Relaxed crystal structures

ScAl3N4 (Cm), relaxed in r2SCAN+rVV10:
{"group": "Cm", "cell": {"a": 11.542, "b": 3.202, "c": 5.591, "beta": 118.98}, "sites": [["Sc", "2a", 0, 0, 0], ["Al", "2a", 0.2401, 0, 0.8993], ["Al", "2a", 0.4942, 0, 0.4879], ["Al", "2a", 0.7478, 0, 0.4152], ["N", "2a", 0.0516, 0, 0.6951], ["N", "2a", 0.3002, 0, 0.2936], ["N", "2a", 0.5624, 0, 0.2479], ["N", "2a", 0.7944, 0, 0.7942]]}

CsScO2 (P4/nmm), relaxed in r2SCAN+rVV10:
{"group": "P4/nmm", "origin": 2, "cell": {"a": 4.049, "c": 9.203}, "sites": [["Cs", "2c", 0.25, 0.25, 0.8615], ["Sc", "2c", 0.25, 0.25, 0.4211], ["O", "2b", 0.75, 0.25, 0.5], ["O", "2c", 0.25, 0.25, 0.2202]]}

CsScO2 (P4/nmm), relaxed in r2SCAN:
{"group": "P4/nmm", "origin": 2, "cell": {"a": 4.05, "c": 9.436}, "sites": [["Cs", "2c", 0.25, 0.25, 0.8587], ["Sc", "2c", 0.25, 0.25, 0.4221], ["O", "2b", 0.75, 0.25, 0.5], ["O", "2c", 0.25, 0.25, 0.2257]]}

Cs2ScTiO3N (P21/m), relaxed in r2SCAN+rVV10:
{"group": "P2_1/m", "cell": {"a": 8.066, "b": 3.949, "c": 9.112, "beta": 90.31}, "sites": [["Cs", "2e", 0.8772, 0.25, 0.8534], ["Cs", "2e", 0.3722, 0.25, 0.8562], ["Ti", "2e", 0.8829, 0.25, 0.4332], ["Sc", "2e", 0.372, 0.25, 0.4202], ["N", "2e", 0.1185, 0.25, 0.4968], ["O", "2e", 0.6298, 0.25, 0.4975], ["O", "2e", 0.8762, 0.25, 0.2424], ["O", "2e", 0.3753, 0.25, 0.2149]]}

Cs2ScHfO3N (P21/m), relaxed in r2SCAN+rVV10:
{"group": "P2_1/m", "cell": {"a": 8.19, "b": 4.071, "c": 9.176, "beta": 90.12}, "sites": [["Cs", "2e", 0.8731, 0.25, 0.8593], ["Cs", "2e", 0.3761, 0.25, 0.864], ["Hf", "2e", 0.8751, 0.25, 0.4259], ["Sc", "2e", 0.3759, 0.25, 0.4175], ["N", "2e", 0.1254, 0.25, 0.4957], ["O", "2e", 0.6242, 0.25, 0.5019], ["O", "2e", 0.8721, 0.25, 0.2195], ["O", "2e", 0.3791, 0.25, 0.2148]]}

RbScO(CN2) (P4/nmm), relaxed in r2SCAN+rVV10:
{"group": "P4/nmm", "origin": 2, "cell": {"a": 4.059, "c": 12.937}, "sites": [["Rb", "2c", 0.25, 0.25, 0.8782], ["Sc", "2c", 0.25, 0.25, 0.4449], ["O", "2b", 0.75, 0.25, 0.5], ["N", "2c", 0.25, 0.25, 0.2937], ["C", "2c", 0.25, 0.25, 0.1977], ["N", "2c", 0.25, 0.25, 0.1045]]}

CsScO(CN2) (P4/nmm), relaxed in r2SCAN+rVV10:
{"group": "P4/nmm", "origin": 2, "cell": {"a": 4.111, "c": 13.878}, "sites": [["Cs", "2c", 0.25, 0.25, 0.8996], ["Sc", "2c", 0.25, 0.25, 0.4512], ["O", "2b", 0.75, 0.25, 0.5], ["N", "2c", 0.25, 0.25, 0.3102], ["C", "2c", 0.25, 0.25, 0.2215], ["N", "2c", 0.25, 0.25, 0.134]]}

FrScO2 (P4/nmm), relaxed in r2SCAN+rVV10:
{"group": "P4/nmm", "origin": 2, "cell": {"a": 4.044, "c": 9.8}, "sites": [["Fr", "2c", 0.25, 0.25, 0.8551], ["Sc", "2c", 0.25, 0.25, 0.4259], ["O", "2b", 0.75, 0.25, 0.5], ["O", "2c", 0.25, 0.25, 0.2369]]}

CsRbSc2O4 (P4/nmm), relaxed in r2SCAN+rVV10:
{"group": "P4/nmm", "origin": 2, "cell": {"a": 4.02, "c": 17.918}, "sites": [["Cs", "2c", 0.25, 0.25, 0.9282], ["Rb", "2c", 0.25, 0.25, 0.4353], ["Sc", "2c", 0.25, 0.25, 0.2189], ["Sc", "2c", 0.25, 0.25, 0.6981], ["O", "4f", 0.75, 0.25, 0.2605], ["O", "2c", 0.25, 0.25, 0.1156], ["O", "2c", 0.25, 0.25, 0.5948]]}

Sc3C2Cl (P-3m1), relaxed in r2SCAN+rVV10:
{"group": "P-3m1", "cell": {"a": 3.387, "c": 8.982}, "sites": [["Sc", "1a", 0, 0, 0], ["C", "2d", "1/3", "2/3", 0.1609], ["Sc", "2d", "1/3", "2/3", 0.7263], ["Cl", "1b", 0, 0, 0.5]]}

CsRbSc2O4 (P-6m2), relaxed in r2SCAN+rVV10:
{"group": "P-6m2", "cell": {"a": 3.283, "c": 13.024}, "sites": [["Rb", "1e", "2/3", "1/3", 0], ["Cs", "1d", "1/3", "2/3", 0.5], ["Sc", "2g", 0, 0, 0.2431], ["O", "2h", "1/3", "2/3", 0.1615], ["O", "2i", "2/3", "1/3", 0.3241]]}

CsRbSc2O4 (Pc), relaxed in r2SCAN+rVV10:
{"group": "Pn", "cell": {"a": 6.075, "b": 6.136, "c": 8.512, "beta": 90.07}, "sites": [["Cs", "2a", 0, 0.784, 0.122], ["Rb", "2a", 0.4974, 0.7084, 0.8768], ["Sc", "2a", 0.01, 0.7883, 0.6246], ["Sc", "2a", 0.5091, 0.7068, 0.3747], ["O", "2a", 0.3214, 0.7594, 0.561], ["O", "2a", 0.4661, 0.9076, 0.1944], ["O", "2a", 0.8198, 0.722, 0.4422], ["O", "2a", 0.9457, 0.5915, 0.802]]}

CsRbSc2O4 (P4mm), relaxed in r2SCAN+rVV10:
{"group": "P4mm", "cell": {"a": 4.021, "c": 8.955}, "sites": [["Cs", "1a", 0, 0, 0.8743], ["Rb", "1b", 0.5, 0.5, 0.1462], ["Sc", "1a", 0, 0, 0.417], ["Sc", "1b", 0.5, 0.5, 0.5829], ["O", "2c", 0.5, 0, 0.4987], ["O", "1a", 0, 0, 0.2098], ["O", "1b", 0.5, 0.5, 0.7891]]}
